Relaxed point defects in Y2Ge2O7 (Fd-3m)

Each is one defect in a periodic cell, named by the atoms that it adds and removes. Nearby atoms may have rearranged, and its site needn't be the most stable one. Unless it was free, the lattice is the bulk crystal's, which may come from another functional.

O in place of one Ge atom (Ge15O57Y16, charge +3, atomic moments summing to 2.5 μB), loosely relaxed in r2SCAN:
88
Lattice="0 9.915 0 -9.915 0 0 0 0 9.915" pbc="T T T"
Ge -2.47 2.473 0.017
Y -4.971 4.941 0.006
Ge -7.444 7.444 0.018
Y -2.46 7.453 0.016
Y -0.006 9.908 -0.001
O -1.255 3.722 0.756
O -6.197 8.665 0.753
O -8.681 1.236 1.235
O -5.759 1.202 1.205
O -1.723 1.235 1.241
O -8.716 4.155 1.201
O -3.72 6.197 1.211
O -8.677 8.191 1.244
O -3.728 3.241 1.314
O -6.671 6.184 1.319
O -0.742 6.181 1.263
O -3.735 9.17 1.26
O -6.236 3.68 1.687
O -1.247 8.665 1.72
Ge -5.032 2.396 2.403
Ge -7.524 4.877 2.396
Y -2.413 4.998 2.425
Y -4.937 7.507 2.404
Ge -2.471 0.006 2.471
Y -0.043 2.456 2.456
Ge -9.904 7.441 2.478
Y -7.46 9.878 2.458
O -3.734 1.291 3.247
O -8.601 6.181 3.251
O -1.256 0.744 3.723
O -6.233 1.686 3.688
O -8.233 3.677 3.683
O -1.288 3.71 3.715
O -1.189 6.691 3.747
O -6.208 8.626 3.715
O -9.167 8.664 3.724
O -3.222 8.704 3.738
O -4.371 3.762 3.751
O -6.135 5.496 3.789
O -3.598 6.36 3.997
O -8.717 1.199 4.161
O -5.316 4.618 4.619
Ge -7.524 2.391 4.886
Y -0.002 4.944 4.947
Y -2.417 2.403 4.979
Y -7.518 7.51 4.989
Ge -2.43 7.478 5.013
Y -4.971 9.908 4.951
Ge -0.013 9.905 4.956
O -6.125 3.791 5.507
O -1.224 8.69 5.759
O -3.719 1.205 6.198
O -6.669 1.308 6.189
O -0.743 1.257 6.184
O -8.605 3.246 6.19
O -8.711 6.198 6.201
O -1.738 6.181 6.19
O -3.727 8.181 6.194
O -8.66 9.175 6.186
O -3.56 3.988 6.328
O -5.93 6.36 6.332
O -1.206 3.734 6.696
O -6.182 8.711 6.698
Ge -7.445 0.012 7.448
Ge -9.905 2.471 7.447
Y -2.461 0.01 7.457
Y -4.913 2.41 7.514
Y -7.507 5.005 7.519
Ge -2.436 5.002 7.49
Y -9.907 7.454 7.459
Ge -4.909 7.481 7.49
O -8.678 1.238 8.194
O -3.739 6.176 8.179
O -6.204 3.712 8.623
O -6.191 0.749 8.663
O -1.247 1.718 8.673
O -9.169 3.725 8.662
O -3.224 3.738 8.729
O -1.227 5.754 8.696
O -6.176 6.692 8.733
O -8.198 8.668 8.673
O -4.162 8.689 8.697
O -1.239 8.677 8.682
O -3.732 1.256 9.178
O -8.661 6.183 9.18
Y -7.459 2.455 9.875
Ge -0.015 4.951 9.91
Ge -4.963 9.906 9.909

O in place of one Ge atom (Ge15O57Y16, charge +1, atomic moments summing to 0.9 μB), loosely relaxed in r2SCAN:
88
Lattice="0 9.915 0 -9.915 0 0 0 0 9.915" pbc="T T T"
Ge -2.475 2.485 0.023
Y -4.964 4.957 0.016
Ge -7.427 7.439 0.031
Y -2.477 7.44 -0.001
Y -0.004 9.908 0.003
O -1.251 3.719 0.762
O -6.196 8.667 0.771
O -8.68 1.232 1.239
O -5.752 1.198 1.201
O -1.724 1.237 1.237
O -8.719 4.161 1.199
O -3.716 6.198 1.194
O -8.676 8.189 1.242
O -3.74 3.248 1.309
O -6.662 6.176 1.33
O -0.745 6.192 1.258
O -3.721 9.167 1.255
O -6.25 3.666 1.677
O -1.24 8.672 1.732
Ge -5.033 2.399 2.397
Y -0.058 2.461 2.449
Ge -7.521 4.878 2.395
Ge -2.474 0.022 2.484
Y -2.46 5.069 2.527
Ge -9.888 7.437 2.489
Y -4.841 7.464 2.522
Y -7.452 9.856 2.454
O -3.731 1.328 3.244
O -8.576 6.181 3.254
O -1.243 0.771 3.716
O -6.248 1.673 3.673
O -8.245 3.664 3.669
O -4.387 3.726 3.746
O -1.283 3.717 3.723
O -6.196 8.627 3.726
O -9.142 8.669 3.72
O -6.161 5.478 3.779
O -1.118 6.685 3.759
O -3.229 8.797 3.757
O -3.599 6.316 3.984
O -8.72 1.193 4.166
O -5.33 4.609 4.615
Y -4.956 0.01 4.948
Ge -7.528 2.389 4.882
Y -9.904 4.962 4.944
Ge -2.499 7.419 4.93
Y -2.438 2.457 5.014
Y -7.446 7.482 5.042
Ge -0.025 9.889 4.951
O -6.152 3.764 5.494
O -1.249 8.667 5.723
O -3.718 1.211 6.201
O -0.749 1.247 6.19
O -6.673 1.323 6.191
O -8.602 3.246 6.187
O -8.714 6.198 6.204
O -1.735 6.184 6.186
O -3.733 8.182 6.186
O -8.67 9.168 6.194
O -3.59 4.001 6.331
O -5.919 6.322 6.333
O -1.178 3.737 6.686
O -6.175 8.76 6.688
Ge -7.44 0.015 7.448
Ge -9.903 2.477 7.444
Ge -4.949 7.441 7.444
Y -0.024 7.44 7.427
Y -2.481 9.89 7.424
Y -4.885 2.45 7.501
Ge -2.468 4.985 7.453
Y -7.449 5.052 7.499
O -8.682 1.235 8.194
O -3.732 6.186 8.188
O -6.201 3.714 8.631
O -6.198 0.76 8.672
O -1.249 1.719 8.671
O -9.161 3.722 8.666
O -3.228 3.74 8.749
O -1.237 5.743 8.68
O -8.194 8.668 8.677
O -4.18 8.676 8.676
O -1.24 8.678 8.678
O -6.17 6.688 8.771
O -3.729 1.249 9.174
O -8.664 6.188 9.179
Y -7.465 2.452 9.868
Ge -0.026 4.954 9.905
Ge -4.963 9.888 9.905

O in place of one Ge atom (Ge15O57Y16, charge -1, atomic moments summing to 0.9 μB), loosely relaxed in r2SCAN:
88
Lattice="0 9.915 0 -9.915 0 0 0 0 9.915" pbc="T T T"
Ge -4.964 0.007 0.006
Y -0.013 0.004 0.002
Y -7.44 2.503 0.02
Ge -9.898 4.96 0.013
Ge -7.458 7.435 -0.001
Y -2.481 7.443 0.03
O -1.253 3.707 0.734
O -6.21 8.679 0.773
O -3.769 3.219 1.085
O -8.678 1.232 1.229
O -5.728 1.241 1.24
O -1.735 1.238 1.237
O -6.708 6.164 1.161
O -0.772 6.193 1.236
O -3.717 9.13 1.214
O -8.676 4.188 1.253
O -3.723 6.188 1.27
O -8.684 8.195 1.253
O -6.185 3.73 1.736
O -1.245 8.666 1.709
Y -2.516 4.834 2.435
Y -7.442 0.022 2.5
Y -9.876 2.486 2.485
Ge -4.938 2.474 2.474
Ge -7.409 4.987 2.512
Y -5.06 7.387 2.461
Ge -0.023 7.421 2.484
Ge -2.497 9.87 2.463
O -3.769 1.086 3.219
O -8.769 6.165 3.238
O -3.943 3.544 3.542
O -6.279 5.926 3.612
O -1.252 0.736 3.706
O -6.185 1.734 3.729
O -8.17 3.739 3.737
O -1.19 3.707 3.707
O -1.291 6.673 3.725
O -3.257 8.559 3.706
O -9.175 8.679 3.715
O -6.205 8.71 3.722
O -8.676 1.254 4.187
O -3.605 6.035 4.343
Y -2.517 2.437 4.834
Y -7.406 7.358 4.899
Ge -9.898 0.014 4.959
Ge -7.409 2.513 4.985
Y -0.02 4.962 4.961
Ge -2.42 7.481 5.01
Y -4.973 9.909 4.967
O -4.424 5.213 5.212
O -1.237 8.714 5.735
O -6.278 3.613 5.924
O -3.604 4.344 6.034
O -6.708 1.163 6.163
O -0.772 1.236 6.193
O -3.723 1.273 6.188
O -8.769 3.238 6.163
O -8.686 6.197 6.197
O -3.722 8.194 6.201
O -8.697 9.149 6.213
O -5.868 6.323 6.323
O -1.664 6.252 6.251
O -1.291 3.726 6.672
O -6.187 8.712 6.705
Ge -7.458 0.001 7.434
Y -2.481 0.031 7.442
Y -5.062 2.464 7.388
Ge -0.023 2.485 7.42
Y -7.404 4.897 7.359
Ge -2.421 5.011 7.481
Y -9.873 7.459 7.458
Ge -4.968 7.48 7.479
O -8.684 1.253 8.194
O -3.722 6.202 8.192
O -3.257 3.707 8.558
O -6.209 0.773 8.678
O -1.246 1.709 8.665
O -9.175 3.717 8.677
O -6.205 3.722 8.71
O -1.237 5.736 8.713
O -6.187 6.707 8.711
O -8.208 8.692 8.691
O -4.188 8.689 8.687
O -1.253 8.679 8.679
O -3.717 1.215 9.129
O -8.697 6.214 9.148
Ge -2.497 2.464 9.869
Y -4.975 4.967 9.906

O in place of one Ge atom (Ge15O57Y16, charge -3, atomic moments summing to 0.9 μB), loosely relaxed in r2SCAN:
88
Lattice="0 9.915 0 -9.915 0 0 0 0 9.915" pbc="T T T"
Y -7.436 2.5 0.02
Ge -9.906 4.959 0.008
Ge -7.438 7.432 0.002
Y -2.5 7.444 0.008
Ge -4.963 9.911 0.003
O -1.233 3.704 0.742
O -6.223 8.703 0.767
O -3.76 3.222 1.133
O -8.68 1.231 1.234
O -5.727 1.246 1.237
O -1.717 1.241 1.228
O -8.672 4.188 1.243
O -6.704 6.164 1.176
O -3.733 6.182 1.178
O -0.77 6.213 1.22
O -8.679 8.204 1.236
O -3.704 9.135 1.214
O -6.192 3.722 1.729
O -1.24 8.675 1.705
Y -7.422 0.011 2.499
Y -9.898 2.502 2.473
Ge -4.929 2.498 2.486
Y -2.584 4.944 2.539
Ge -7.409 4.987 2.507
Y -4.993 7.314 2.544
Ge -9.912 7.432 2.478
Ge -2.485 9.907 2.463
O -3.757 1.16 3.189
O -8.741 6.163 3.21
O -3.987 3.582 3.605
O -6.291 5.873 3.626
O -1.224 0.782 3.692
O -6.192 1.731 3.722
O -8.19 3.721 3.722
O -1.22 3.715 3.703
O -9.15 8.705 3.69
O -6.197 8.688 3.717
O -1.146 6.707 3.762
O -3.199 8.784 3.77
O -3.571 6.354 3.908
O -8.677 1.246 4.188
Y -2.547 2.456 4.842
Y -0.021 4.965 4.939
Y -7.357 7.316 4.937
Ge -2.49 7.432 4.906
Y -4.959 9.893 4.95
Ge -7.43 2.497 4.985
Ge -9.912 9.91 4.953
O -4.299 5.19 5.599
O -1.247 8.671 5.722
O -6.311 3.583 5.923
O -6.724 1.159 6.159
O -3.729 1.249 6.185
O -0.778 1.207 6.203
O -8.782 3.222 6.156
O -8.731 6.184 6.183
O -1.736 6.183 6.186
O -3.736 8.164 6.179
O -8.702 9.136 6.211
O -3.658 4.135 6.263
O -5.996 6.339 6.352
O -1.264 3.704 6.681
O -6.153 8.772 6.708
Y -7.382 4.938 7.333
Y -5.078 2.455 7.364
Ge -0.024 2.474 7.423
Y -9.91 7.445 7.411
Ge -5.006 7.43 7.428
Ge -7.451 9.906 7.429
Y -2.501 9.908 7.416
Ge -2.433 4.967 7.481
O -8.686 1.24 8.197
O -3.727 6.183 8.179
O -6.221 0.776 8.687
O -1.249 1.694 8.667
O -9.173 3.703 8.681
O -6.214 3.712 8.693
O -3.233 3.704 8.651
O -1.23 5.737 8.682
O -8.21 8.674 8.674
O -4.193 8.672 8.668
O -1.247 8.679 8.668
O -6.151 6.708 8.772
O -3.711 1.207 9.138
O -8.693 6.211 9.145
Ge -2.492 2.474 9.891
Y -4.973 4.958 9.887
Y -0.002 9.913 9.909

O in place of one Ge atom (Ge15O57Y16, charge -5, atomic moments summing to 0.9 μB), relaxed in r2SCAN:
88
Lattice="0 9.915 0 -9.915 0 0 0 0 9.915" pbc="T T T"
Ge -4.929 0.005 0.017
Y -7.398 2.513 0.012
Ge -7.41 7.48 0.026
Y -9.879 0.026 0.07
O -1.194 3.742 0.768
O -6.165 8.707 0.798
O -3.695 3.264 1.149
O -5.632 1.276 1.221
O -6.7 6.227 1.187
O -3.676 6.184 1.17
O -0.741 6.257 1.225
O -8.667 8.259 1.231
O -3.643 9.166 1.202
O -8.635 1.263 1.296
O -1.699 1.284 1.254
O -8.66 4.227 1.256
O -6.121 3.88 1.548
O -1.212 8.714 1.727
Ge -4.893 2.585 2.405
Ge -2.473 0.04 2.477
Y -9.869 2.549 2.532
Ge -7.421 5.006 2.498
Y -4.986 7.212 2.549
Ge -9.873 7.497 2.484
Y -7.295 0.152 2.636
Y -2.537 4.983 2.558
O -3.82 1.173 3.217
O -6.567 2.327 3.166
O -8.686 6.275 3.202
O -4.029 3.66 3.571
O -6.281 5.814 3.64
O -1.265 0.805 3.729
O -1.244 3.742 3.747
O -6.109 8.575 3.661
O -3.116 8.705 3.708
O -9.118 8.786 3.712
O -8.311 3.861 3.767
O -1.113 6.722 3.752
O -3.57 6.29 4.034
O -8.8 1.392 4.247
O -6.38 0.966 4.54
Y -2.666 2.628 4.939
Y -7.337 7.356 4.907
Ge -2.431 7.391 4.922
Y -4.714 9.665 4.934
Ge -0.008 0.049 4.981
Y -0.006 4.968 4.985
Ge -7.439 2.488 5.052
O -1.216 8.686 5.728
O -6.261 3.664 5.759
O -3.732 1.194 6.184
O -8.768 3.315 6.196
O -8.689 6.237 6.186
O -1.695 6.198 6.2
O -3.635 8.148 6.232
O -8.674 9.207 6.232
O -0.763 1.239 6.263
O -3.648 4.055 6.304
O -5.877 6.386 6.277
O -6.976 1.56 6.674
O -1.188 3.762 6.723
O -6.11 8.874 6.703
Y -7.29 4.962 7.244
Y -5.019 2.552 7.294
Ge -2.504 4.936 7.412
Y -9.882 7.458 7.443
Ge -4.983 7.467 7.426
Ge -7.446 0.045 7.502
Y -2.447 0.071 7.467
Ge -9.903 2.516 7.47
O -3.707 6.226 8.171
O -8.788 1.214 8.352
O -1.263 1.761 8.684
O -9.129 3.733 8.716
O -6.191 3.753 8.653
O -3.205 3.79 8.746
O -1.232 5.754 8.669
O -6.149 6.745 8.744
O -8.186 8.677 8.678
O -4.162 8.69 8.672
O -1.202 8.718 8.694
O -6.224 0.743 8.8
O -3.68 1.241 9.141
O -8.678 6.253 9.158
Y -4.941 5.005 9.835
Ge -2.462 2.522 9.903
Ge -9.894 4.999 9.913
Y -2.458 7.455 9.91

Y in place of one O atom (Ge16O55Y17, charge +1), loosely relaxed in r2SCAN:
88
Lattice="0 9.915 0 -9.915 0 0 0 0 9.915" pbc="T T T"
Y -2.489 7.502 0.038
Ge -7.425 7.481 0.075
O -1.153 3.716 0.717
O -6.334 8.678 1.033
O -3.59 3.472 1.095
O -1.687 1.257 1.222
O -8.697 4.21 1.214
O -3.724 6.212 1.236
O -0.789 6.181 1.229
O -8.545 1.222 1.255
O -6.699 6.197 1.257
O -8.749 8.116 1.272
O -3.486 9.034 1.322
O -6.241 3.843 1.57
O -1.091 8.692 1.763
Y -5.094 0.242 2.239
Ge -4.903 2.78 2.239
Y -9.892 2.493 2.438
Y -2.424 4.981 2.437
Ge -7.481 4.949 2.454
Ge -0.033 7.337 2.504
Y -5.041 7.209 2.555
Ge -2.294 9.84 2.552
Y -7.892 9.689 2.704
O -8.697 6.14 3.259
O -3.487 1.15 3.366
O -4.191 3.76 3.648
O -1.091 0.715 3.699
O -6.336 1.449 3.711
O -8.172 3.647 3.663
O -1.226 3.699 3.686
O -6.238 5.671 3.742
O -1.273 6.627 3.723
O -6.22 8.652 3.742
O -3.226 8.626 3.761
O -9.234 8.513 3.88
O -3.749 6.177 4.216
O -8.748 1.206 4.277
Ge -7.425 2.404 4.911
Y -2.489 2.44 4.891
Ge -4.957 4.935 4.958
Y -0.008 4.916 4.968
Y -7.427 7.37 5.023
Ge -2.503 7.42 4.972
Ge -0.033 9.889 5.055
Y -5.04 9.838 5.184
O -6.175 3.669 5.656
O -1.273 8.67 5.765
O -6.699 1.22 6.194
O -3.723 1.242 6.183
O -0.79 1.249 6.21
O -8.647 3.235 6.167
O -3.694 4.205 6.15
O -8.711 6.181 6.211
O -5.734 6.167 6.226
O -1.712 6.206 6.188
O -3.749 8.177 6.215
O -8.697 9.132 6.253
O -1.211 3.741 6.647
O -6.238 8.65 6.722
Ge -7.481 0.023 7.443
Y -2.423 0.041 7.412
Ge -9.902 2.51 7.395
Y -4.915 2.584 7.351
Y -7.445 4.967 7.425
Ge -2.447 4.986 7.406
Ge -4.957 7.434 7.459
Y -0.007 7.424 7.477
O -8.698 1.262 8.181
O -3.694 6.242 8.187
O -6.24 0.907 8.547
O -6.179 3.75 8.642
O -9.121 3.757 8.635
O -3.188 3.787 8.607
O -4.19 8.744 8.632
O -1.154 1.76 8.675
O -1.211 5.745 8.652
O -6.175 6.737 8.724
O -8.171 8.731 8.747
O -1.225 8.706 8.694
O -3.59 1.382 8.921
O -8.647 6.226 9.158
Ge -4.902 0.238 9.609
Ge -2.394 2.546 9.847
Y -7.53 2.571 9.821
Y -4.915 5.043 9.809
Y -9.892 0.039 9.9
Ge -9.902 4.997 9.883

Y in place of one O atom (Ge16O55Y17, charge +3), loosely relaxed in r2SCAN:
88
Lattice="0 9.915 0 -9.915 0 0 0 0 9.915" pbc="T T T"
Y -2.5 7.489 0.014
Ge -7.422 7.434 0.062
O -1.223 3.757 0.734
O -6.236 8.591 1.022
O -3.379 9.216 1.138
O -8.563 1.211 1.232
O -1.585 1.291 1.191
O -3.705 3.295 1.171
O -8.693 4.169 1.211
O -0.778 6.188 1.229
O -6.71 6.078 1.259
O -3.737 6.208 1.256
O -8.695 8.094 1.282
O -6.194 3.659 1.663
O -1.064 8.7 1.744
Y -4.979 9.882 2.315
Ge -2.214 0.015 2.441
Y -9.883 2.51 2.42
Y -2.393 4.993 2.428
Ge -4.858 2.764 2.533
Ge -7.505 4.879 2.472
Ge -0.023 7.34 2.499
Y -5.152 7.018 2.596
Y -7.861 9.687 2.623
O -3.552 1.419 3.081
O -8.713 6.122 3.264
O -6.103 1.606 3.435
O -1.157 0.781 3.722
O -8.19 3.625 3.68
O -1.213 3.715 3.682
O -4.138 3.845 3.749
O -1.316 6.674 3.702
O -3.288 8.788 3.691
O -6.285 5.6 3.794
O -9.231 8.549 3.844
O -6.216 8.645 3.752
O -8.664 1.182 4.22
O -3.792 6.252 4.251
Y -2.437 2.481 4.936
Ge -7.468 2.457 4.953
Y -0.045 4.949 4.984
Ge -4.962 4.976 5.047
Y -7.484 7.386 5.036
Ge -2.519 7.47 4.954
Ge -0.025 9.902 5.028
Y -5.042 9.759 5.282
O -6.168 3.651 5.666
O -1.296 8.702 5.722
O -6.699 1.182 6.08
O -3.717 1.246 6.132
O -0.763 1.264 6.188
O -8.665 3.248 6.178
O -3.705 4.232 6.209
O -8.72 6.176 6.228
O -1.732 6.228 6.182
O -3.75 8.187 6.233
O -8.715 9.128 6.243
O -5.756 6.183 6.257
O -1.236 3.743 6.653
O -6.266 8.623 6.741
Ge -7.495 0.006 7.434
Y -2.422 0.057 7.417
Ge -9.913 2.517 7.402
Y -4.906 2.582 7.351
Ge -2.453 5.006 7.429
Y -7.457 4.98 7.47
Ge -4.968 7.431 7.506
Y -0.037 7.42 7.472
O -8.688 1.262 8.157
O -3.701 6.248 8.218
O -6.224 0.9 8.498
O -6.18 3.732 8.646
O -4.237 8.769 8.649
O -1.174 1.762 8.658
O -9.142 3.744 8.652
O -3.195 3.799 8.662
O -1.215 5.751 8.656
O -1.243 8.703 8.679
O -6.176 6.697 8.753
O -8.153 8.723 8.757
O -3.608 1.378 8.939
O -8.657 6.213 9.163
Ge -4.923 0.277 9.644
Y -7.522 2.534 9.805
Y -4.901 4.967 9.835
Y -9.878 0.031 9.854
Ge -2.406 2.535 9.855
Ge -9.913 4.991 9.886

Y in place of one O atom (Ge16O55Y17, charge +5), loosely relaxed in r2SCAN:
88
Lattice="0 9.915 0 -9.915 0 0 0 0 9.915" pbc="T T T"
O -1.247 3.743 0.753
O -6.097 9.017 0.835
O -3.51 9.303 0.99
O -8.588 1.242 1.234
O -1.582 1.282 1.193
O -3.763 3.27 1.177
O -8.686 4.21 1.216
O -3.719 6.215 1.247
O -0.753 6.199 1.227
O -6.698 6.228 1.276
O -8.636 8.148 1.276
O -6.2 3.728 1.67
O -1.131 8.67 1.696
Ge -2.181 0.042 2.433
Y -9.878 2.54 2.444
Y -2.375 4.998 2.434
Y -4.893 0.03 2.451
Ge -7.502 4.932 2.481
Ge -0.01 7.366 2.49
Ge -4.876 2.851 2.583
Y -5.068 7.042 2.629
Y -7.838 9.769 2.622
O -3.508 1.49 3.086
O -8.703 6.159 3.266
O -6.096 1.646 3.385
O -3.312 8.816 3.579
O -1.131 0.781 3.72
O -8.185 3.659 3.699
O -1.224 3.72 3.703
O -1.305 6.69 3.692
O -6.185 8.681 3.713
O -4.111 3.872 3.783
O -6.253 5.62 3.776
O -9.228 8.589 3.804
O -8.635 1.201 4.244
O -3.768 6.244 4.252
Ge -7.493 2.488 5.002
Y -2.44 2.486 4.965
Y -0.039 4.943 4.989
Y -7.502 7.395 4.997
Ge -2.486 7.42 4.974
Ge -0.011 9.903 5.025
Ge -4.96 4.964 5.057
Y -5.069 9.764 5.352
O -6.166 3.637 5.674
O -1.304 8.7 5.703
O -6.699 1.202 6.166
O -3.719 1.23 6.178
O -0.753 1.25 6.193
O -8.682 3.254 6.211
O -3.723 4.205 6.229
O -8.703 6.184 6.208
O -5.784 6.16 6.233
O -1.723 6.2 6.193
O -3.767 8.142 6.15
O -8.703 9.127 6.233
O -1.245 3.722 6.663
O -6.254 8.617 6.774
Y -2.376 0.043 7.393
Ge -0.025 2.5 7.42
Y -4.913 2.55 7.419
Y -7.474 4.949 7.441
Ge -2.462 4.956 7.436
Ge -4.96 7.336 7.43
Y -0.04 7.403 7.448
Ge -7.503 9.911 7.462
O -8.687 1.26 8.181
O -3.723 6.164 8.187
O -4.112 8.612 8.521
O -1.248 1.723 8.648
O -6.2 0.807 8.664
O -9.185 3.723 8.668
O -6.203 3.735 8.658
O -3.214 3.719 8.672
O -1.244 5.728 8.669
O -8.186 8.692 8.734
O -1.225 8.689 8.673
O -6.166 6.72 8.757
O -3.763 1.3 9.124
O -8.683 6.18 9.137
Ge -4.876 9.81 9.543
Y -7.577 2.58 9.811
Y -4.912 4.973 9.841
Y -9.878 0.033 9.852
Ge -2.443 2.501 9.891
Ge -0.025 4.97 9.892
Ge -7.497 7.388 9.904
Y -2.44 7.426 9.906

Y in place of one O atom (Ge16O55Y17, charge -1), loosely relaxed in r2SCAN:
88
Lattice="0 9.915 0 -9.915 0 0 0 0 9.915" pbc="T T T"
Y -2.509 7.418 0.052
Ge -7.422 7.515 0.073
O -1.146 3.78 0.695
O -6.462 8.836 0.951
O -1.431 1.364 1.114
O -3.546 3.374 1.125
O -8.545 1.241 1.236
O -8.667 4.226 1.208
O -0.773 6.187 1.227
O -8.793 8.142 1.239
O -3.894 8.486 1.165
O -3.683 6.013 1.254
O -6.685 6.233 1.261
O -6.217 3.815 1.594
O -1.188 8.693 1.701
Y -4.862 0.159 2.324
Ge -4.904 2.688 2.305
Ge -2.298 0.094 2.384
Y -9.854 2.502 2.453
Y -2.398 4.908 2.451
Ge -7.46 4.976 2.455
Ge -0.062 7.385 2.478
Y -4.929 7.186 2.551
Y -7.782 9.741 2.652
O -8.7 6.184 3.233
O -6.465 1.531 3.551
O -4.217 3.844 3.585
O -1.188 0.778 3.7
O -8.187 3.707 3.682
O -1.209 3.659 3.732
O -1.278 6.655 3.711
O -6.173 8.666 3.73
O -6.264 5.676 3.774
O -9.25 8.584 3.808
O -3.365 8.608 3.784
O -3.898 1.311 3.914
O -3.718 6.141 4.246
O -8.794 1.239 4.251
Ge -7.421 2.405 4.876
Y -0.004 4.94 4.95
Ge -2.533 7.444 4.948
Y -2.51 2.425 4.975
Ge -4.957 4.925 4.952
Y -7.404 7.404 4.988
Ge -0.062 9.914 5.007
Y -4.926 9.835 5.213
O -6.162 3.653 5.653
O -1.278 8.68 5.737
O -6.684 1.215 6.157
O -0.773 1.249 6.207
O -8.629 3.243 6.156
O -3.702 4.195 6.168
O -8.689 6.198 6.192
O -5.724 6.161 6.231
O -1.712 6.219 6.173
O -8.701 9.157 6.208
O -3.717 8.145 6.253
O -3.681 1.222 6.384
O -1.18 3.773 6.655
O -6.265 8.616 6.719
Ge -7.46 0.022 7.416
Ge -9.879 2.517 7.378
Y -4.917 2.552 7.395
Y -7.431 4.977 7.413
Ge -2.443 4.991 7.4
Y -2.397 0.027 7.488
Ge -4.957 7.44 7.47
Y -0.004 7.441 7.452
O -8.667 1.269 8.165
O -3.702 6.224 8.198
O -6.217 0.882 8.576
O -1.146 1.783 8.612
O -6.193 3.75 8.642
O -9.095 3.757 8.634
O -3.182 3.783 8.607
O -1.181 5.738 8.619
O -4.219 8.807 8.55
O -6.161 6.738 8.74
O -8.185 8.71 8.686
O -1.207 8.66 8.734
O -3.546 1.351 9.022
O -8.63 6.236 9.149
Ge -4.905 0.173 9.708
Y -7.51 2.56 9.832
Ge -2.355 2.556 9.837
Y -4.916 4.996 9.841
Y -9.853 0.024 9.891
Ge -9.879 5.014 9.875

Y in place of one O atom (Ge16O55Y17, charge +2, atomic moments summing to 0.9 μB), loosely relaxed in r2SCAN:
88
Lattice="0 9.915 0 -9.915 0 0 0 0 9.915" pbc="T T T"
Y -2.493 7.492 0.027
Ge -7.425 7.452 0.063
O -1.188 3.737 0.723
O -6.284 8.639 1.016
O -3.642 3.374 1.147
O -8.554 1.218 1.243
O -1.624 1.271 1.202
O -8.695 4.191 1.21
O -3.733 6.213 1.249
O -0.787 6.183 1.227
O -3.438 9.14 1.222
O -6.704 6.141 1.261
O -8.726 8.104 1.273
O -6.227 3.749 1.63
O -1.084 8.696 1.755
Y -5.046 0.122 2.282
Y -9.887 2.504 2.43
Ge -4.9 2.749 2.398
Y -2.418 4.979 2.431
Ge -7.497 4.917 2.464
Ge -0.034 7.338 2.5
Ge -2.254 9.899 2.496
Y -5.095 7.122 2.579
Y -7.886 9.679 2.653
O -3.484 1.307 3.211
O -8.708 6.134 3.26
O -6.217 1.596 3.633
O -1.112 0.749 3.714
O -8.188 3.644 3.675
O -1.222 3.709 3.683
O -4.179 3.788 3.697
O -1.301 6.652 3.709
O -6.227 8.669 3.742
O -3.266 8.718 3.726
O -6.262 5.644 3.766
O -9.232 8.527 3.86
O -8.689 1.181 4.245
O -3.77 6.209 4.227
Ge -7.425 2.427 4.918
Y -2.46 2.461 4.915
Y -0.021 4.93 4.974
Ge -4.962 4.952 5
Y -7.458 7.38 5.03
Ge -2.514 7.451 4.955
Ge -0.023 9.896 5.04
Y -5.04 9.794 5.242
O -6.176 3.671 5.676
O -1.286 8.689 5.74
O -6.698 1.194 6.146
O -3.718 1.241 6.156
O -0.772 1.255 6.199
O -8.651 3.233 6.166
O -3.697 4.215 6.174
O -8.712 6.177 6.217
O -5.742 6.177 6.238
O -1.726 6.219 6.182
O -3.753 8.179 6.219
O -8.706 9.126 6.248
O -1.221 3.743 6.648
O -6.25 8.634 6.732
Ge -7.488 0.013 7.44
Y -2.418 0.051 7.413
Ge -9.903 2.513 7.394
Y -4.909 2.579 7.354
Y -7.449 4.965 7.438
Ge -2.45 4.995 7.415
Ge -4.962 7.426 7.481
Y -0.024 7.418 7.468
O -8.693 1.26 8.171
O -3.698 6.24 8.203
O -6.232 0.898 8.532
O -9.13 3.749 8.641
O -6.177 3.739 8.648
O -3.193 3.789 8.634
O -4.212 8.751 8.639
O -1.167 1.761 8.661
O -1.215 5.747 8.653
O -6.174 6.711 8.738
O -1.234 8.701 8.685
O -8.162 8.723 8.75
O -3.602 1.371 8.939
O -8.653 6.218 9.159
Ge -4.913 0.242 9.626
Y -7.525 2.551 9.812
Y -4.907 5.001 9.829
Y -9.887 0.035 9.873
Ge -2.4 2.537 9.854
Ge -9.908 4.992 9.882
